Relaxed crystal structures

La3Mg2Sb3O14 (R-3m), relaxed in r2SCAN:
{"group": "R-3m", "cell": {"a": 7.498, "c": 17.739}, "sites": [["La", "9d", 0.5, 0, 0.5], ["Mg", "3a", 0, 0, 0], ["Mg", "3b", 0, 0, 0.5], ["Sb", "9e", 0.5, 0, 0], ["O", "6c", 0, 0, 0.111], ["O", "18h", 0.1329, 0.8671, 0.6872], ["O", "18h", 0.1421, 0.8579, 0.4415]]}

Bi3Mg2Ta3O14 (P1), relaxed in r2SCAN:
{"group": "P1", "cell": {"a": 7.357, "b": 7.382, "c": 7.424, "alpha": 60.65, "beta": 62.2, "gamma": 61.33}, "sites": [["Bi", "1a", 0.505, 0.012, 0.952], ["Bi", "1a", -0.0476, 0.4911, 0.0686], ["Bi", "1a", 0.0629, 0.9072, 0.4886], ["Mg", "1a", 0.9154, 0.0233, 0.0492], ["Mg", "1a", 0.5127, 0.4601, 0.506], ["Ta", "1a", 0.0088, 0.4381, 0.5355], ["Ta", "1a", 0.5199, -0.0485, 0.5054], ["Ta", "1a", 0.4913, 0.4675, 0.0191], ["O", "1a", 0.1032, 0.0556, 0.1486], ["O", "1a", 0.8599, 0.8546, 0.9466], ["O", "1a", 0.8285, 0.7719, 0.4435], ["O", "1a", 0.8375, 0.3602, 0.8334], ["O", "1a", 0.4614, 0.7624, 0.8152], ["O", "1a", 0.206, 0.145, 0.5685], ["O", "1a", 0.1993, 0.5151, 0.1966], ["O", "1a", 0.591, 0.1435, 0.199], ["O", "1a", 0.606, 0.526, 0.1691], ["O", "1a", 0.5754, 0.1253, 0.5995], ["O", "1a", 0.1852, 0.5494, 0.5591], ["O", "1a", 0.4556, 0.3668, 0.8407], ["O", "1a", 0.4185, 0.798, 0.4379], ["O", "1a", 0.8391, 0.4099, 0.4164]]}

Bi3Mg2Sb3O14 (P1), relaxed in r2SCAN:
{"group": "P1", "cell": {"a": 7.31, "b": 7.333, "c": 7.343, "alpha": 60.86, "beta": 61.14, "gamma": 61.35}, "sites": [["Bi", "1a", 0.505, 0.008, 0.957], ["Bi", "1a", 0.9835, 0.5023, 0.0347], ["Bi", "1a", 0.0487, 0.9413, 0.4799], ["Mg", "1a", 0.9646, 0.0433, -0.0202], ["Mg", "1a", 0.515, 0.481, 0.4946], ["Sb", "1a", 0.0171, 0.4754, 0.4983], ["Sb", "1a", 0.5135, 0.978, 0.4956], ["Sb", "1a", 0.5192, 0.4758, -0.0042], ["O", "1a", 0.1273, 0.0703, 0.1147], ["O", "1a", 0.8978, 0.8613, 0.9028], ["O", "1a", 0.8336, 0.7956, 0.4301], ["O", "1a", 0.842, 0.3843, 0.8177], ["O", "1a", 0.4508, 0.7925, 0.8142], ["O", "1a", 0.1917, 0.1562, 0.5826], ["O", "1a", 0.2027, 0.5347, 0.1799], ["O", "1a", 0.6108, 0.1534, 0.1753], ["O", "1a", 0.6057, 0.5541, 0.1547], ["O", "1a", 0.5808, 0.1449, 0.5842], ["O", "1a", 0.1811, 0.5719, 0.5594], ["O", "1a", 0.4459, 0.3891, 0.8331], ["O", "1a", 0.4229, 0.8207, 0.4205], ["O", "1a", 0.8478, 0.4184, 0.404]]}

La3Mg2Nb3O14 (P1), relaxed in r2SCAN:
{"group": "P1", "cell": {"a": 7.289, "b": 7.272, "c": 7.283, "alpha": 62.77, "beta": 62.95, "gamma": 62.86}, "sites": [["La", "1a", 0.5, 0.003, 0.995], ["La", "1a", 1.0082, 0.5135, 0.011], ["La", "1a", 0.0151, 0.9983, 0.5026], ["Mg", "1a", 0.927, 0.0746, 0.0153], ["Mg", "1a", 0.5109, 0.5016, 0.5022], ["Nb", "1a", 1.0198, 0.474, 0.5246], ["Nb", "1a", 0.5336, 0.9775, 0.5027], ["Nb", "1a", 0.5027, 0.4936, 0.0163], ["O", "1a", 0.1107, 0.1212, 0.1141], ["O", "1a", 0.8906, 0.9033, 0.8933], ["O", "1a", 0.8345, 0.8101, 0.4287], ["O", "1a", 0.839, 0.4059, 0.8298], ["O", "1a", 0.4684, 0.7991, 0.8068], ["O", "1a", 0.2063, 0.1811, 0.5675], ["O", "1a", 0.2101, 0.5463, 0.2], ["O", "1a", 0.5998, 0.1767, 0.1787], ["O", "1a", 0.601, 0.5887, 0.1563], ["O", "1a", 0.5924, 0.163, 0.5791], ["O", "1a", 0.1625, 0.5911, 0.5959], ["O", "1a", 0.4281, 0.4176, 0.8423], ["O", "1a", 0.4227, 0.8496, 0.4078], ["O", "1a", 0.8503, 0.4192, 0.4245]]}

Ca2La3Nb3O14 (P1), relaxed in r2SCAN:
{"group": "P1", "cell": {"a": 7.48, "b": 7.473, "c": 7.478, "alpha": 61.67, "beta": 61.93, "gamma": 61.83}, "sites": [["La", "1a", 0.498, 0.002, 0.997], ["La", "1a", 0.0046, 0.5101, 0.0092], ["La", "1a", 0.0087, 1.0056, 0.5059], ["Ca", "1a", 0.9593, 0.0255, 0.0294], ["Ca", "1a", 0.504, 0.5059, 0.5028], ["Nb", "1a", 0.0066, 0.4796, 0.5303], ["Nb", "1a", 0.5213, 0.9802, 0.5131], ["Nb", "1a", 0.4897, 0.4936, 0.026], ["O", "1a", 0.121, 0.1295, 0.1263], ["O", "1a", 0.8782, 0.8886, 0.8847], ["O", "1a", 0.816, 0.8127, 0.4235], ["O", "1a", 0.818, 0.4173, 0.8186], ["O", "1a", 0.4398, 0.806, 0.8075], ["O", "1a", 0.1991, 0.1939, 0.5814], ["O", "1a", 0.1998, 0.5745, 0.1994], ["O", "1a", 0.5849, 0.1947, 0.1945], ["O", "1a", 0.6022, 0.6006, 0.1328], ["O", "1a", 0.5996, 0.1392, 0.595], ["O", "1a", 0.1339, 0.604, 0.6005], ["O", "1a", 0.4101, 0.4103, 0.8698], ["O", "1a", 0.4085, 0.877, 0.404], ["O", "1a", 0.8715, 0.4126, 0.4105]]}

Sr2La3Nb3O14 (C2), relaxed in r2SCAN:
{"group": "C2", "cell": {"a": 13.151, "b": 7.733, "c": 7.622, "beta": 124.27}, "sites": [["Sr", "2a", 0, 0, 0], ["Sr", "2b", 0, 0.4865, 0.5], ["La", "2a", 0, 0.4996, 0], ["La", "4c", 0.2487, 0.7498, 0.5043], ["Nb", "2b", 0, 0.9744, 0.5], ["Nb", "4c", 0.2449, 0.2285, 0.9867], ["O", "4c", 0.1018, 0.001, 0.3868], ["O", "4c", 0.1104, 0.1854, 0.7018], ["O", "4c", 0.1101, 0.8037, 0.6964], ["O", "4c", 0.1256, 0.499, 0.3747], ["O", "4c", 0.1419, 0.7563, 0.1018], ["O", "4c", 0.1429, 0.2455, 0.1026], ["O", "4c", 0.1993, 0.4979, 0.9199]]}

Ca2Hf3Ti3O14 (C2/c), relaxed in r2SCAN:
{"group": "C2/c", "cell": {"a": 12.201, "b": 7.314, "c": 11.559, "beta": 99.31}, "sites": [["Ca", "8f", 0.3734, 0.1276, 0.495], ["Hf", "8f", 0.1249, 0.1189, 0.976], ["Hf", "4e", 0.5, 0.0576, 0.25], ["Ti", "8f", 0.2445, 0.1495, 0.7437], ["Ti", "4e", 0, 0.1206, 0.25], ["O", "8f", 0.3228, 0.1257, 0.2824], ["O", "8f", 0.4634, 0.1438, 0.0864], ["O", "8f", 0.2077, 0.088, 0.5736], ["O", "8f", 0.3979, 0.1698, 0.7161], ["O", "8f", 0.7138, 0.1813, 0.5875], ["O", "8f", 0.9968, 0.111, 0.4159], ["O", "8f", 0.1157, 0.0508, 0.7926]]}

Sr2La3Nb3O14 (C2), relaxed in HSE06:
{"group": "C2", "cell": {"a": 13.154, "b": 7.714, "c": 7.62, "beta": 124.42}, "sites": [["Sr", "2a", 0, 0, 0], ["Sr", "2b", 0, 0.4755, 0.5], ["La", "2a", 0, 0.499, 0], ["La", "4c", 0.2453, 0.7515, 0.5106], ["Nb", "2b", 0, 0.973, 0.5], ["Nb", "4c", 0.2452, 0.2255, 0.9858], ["O", "4c", 0.1013, 0.0014, 0.3878], ["O", "4c", 0.1095, 0.183, 0.7051], ["O", "4c", 0.1109, 0.8039, 0.6948], ["O", "4c", 0.1253, 0.4975, 0.3753], ["O", "4c", 0.1427, 0.7556, 0.1013], ["O", "4c", 0.1432, 0.2461, 0.1017], ["O", "4c", 0.1997, 0.4977, 0.9194]]}

Sr2Pr3Nb3O14 (C2), relaxed in r2SCAN:
{"group": "C2", "cell": {"a": 13.168, "b": 7.681, "c": 7.627, "beta": 124.61}, "sites": [["Sr", "2a", 0, 0, 0], ["Sr", "2b", 0, 0.4704, 0.5], ["Pr", "2a", 0, 0.4978, 0], ["Pr", "4c", 0.2418, 0.7532, 0.5174], ["Nb", "2b", 0, 0.9764, 0.5], ["Nb", "4c", 0.2462, 0.2278, 0.9871], ["O", "4c", 0.1023, 0.0029, 0.3884], ["O", "4c", 0.1075, 0.1789, 0.7067], ["O", "4c", 0.1129, 0.7994, 0.6918], ["O", "4c", 0.1249, 0.4955, 0.3762], ["O", "4c", 0.1431, 0.7536, 0.1037], ["O", "4c", 0.1413, 0.2467, 0.1001], ["O", "4c", 0.1994, 0.4948, 0.9178]]}

Sr2La3Nb3O14 (P21), relaxed in r2SCAN:
{"group": "P2_1", "cell": {"a": 7.632, "b": 7.7, "c": 10.893, "beta": 90.95}, "sites": [["Sr", "2a", 0.2329, 0, 0.238], ["Sr", "2a", 0.2328, 0.991, 0.7585], ["La", "2a", 0.0044, 0.7472, 0.5024], ["La", "2a", 0.2749, 0.4999, 0.2631], ["La", "2a", 0.4851, 0.2542, 0.9969], ["Nb", "2a", 0.0097, 0.7353, 0.9931], ["Nb", "2a", 0.254, 0.4754, 0.7482], ["Nb", "2a", 0.4919, 0.7307, 0.5058], ["O", "2a", 0.0104, 0.5005, 0.3753], ["O", "2a", 0.0383, 0.4959, 0.6474], ["O", "2a", 0.0553, 0.9988, 0.9691], ["O", "2a", 0.1534, 0.6867, 0.8572], ["O", "2a", 0.1681, 0.3047, 0.8605], ["O", "2a", 0.2068, 0.7357, 0.1103], ["O", "2a", 0.2075, 0.2679, 0.1104], ["O", "2a", 0.2913, 0.2297, 0.3951], ["O", "2a", 0.293, 0.7706, 0.3927], ["O", "2a", 0.3335, 0.6899, 0.6369], ["O", "2a", 0.3408, 0.3042, 0.6404], ["O", "2a", 0.4686, 0.5066, 0.8498], ["O", "2a", 0.487, 0.9982, 0.5585], ["O", "2a", 0.4892, 0.9996, 0.8763]]}

Sr2La3Sb3O14 (R-3m), no spin, relaxed in r2SCAN:
{"group": "R-3m", "cell": {"a": 7.683, "c": 18.692}, "sites": [["Sr", "3a", 0, 0, 0], ["Sr", "3b", 0, 0, 0.5], ["La", "9d", 0.5, 0, 0.5], ["Sb", "9e", 0.5, 0, 0], ["O", "6c", 0, 0, 0.1262], ["O", "18h", 0.1315, 0.8685, 0.6761], ["O", "18h", 0.1613, 0.8387, 0.4381]]}

Sr2La3Nb3O14 (C2), relaxed in r2SCAN:
{"group": "C2", "cell": {"a": 13.336, "b": 7.686, "c": 7.643, "beta": 124.78}, "sites": [["Sr", "2a", 0, 0, 0], ["Sr", "2a", 0, 0.4989, 0], ["La", "2b", 0, 0.0179, 0.5], ["La", "4c", 0.2464, 0.7482, 0.9869], ["Nb", "2b", 0, 0.5207, 0.5], ["Nb", "4c", 0.247, 0.271, 0.5036], ["O", "4c", 0.1027, 0.4981, 0.8132], ["O", "4c", 0.1058, 0.3123, 0.5109], ["O", "4c", 0.1067, 0.6995, 0.5179], ["O", "4c", 0.1248, 0.0017, 0.8568], ["O", "4c", 0.1493, 0.2596, 0.1899], ["O", "4c", 0.1488, 0.7381, 0.1887], ["O", "4c", 0.1956, 0.0032, 0.4764]]}
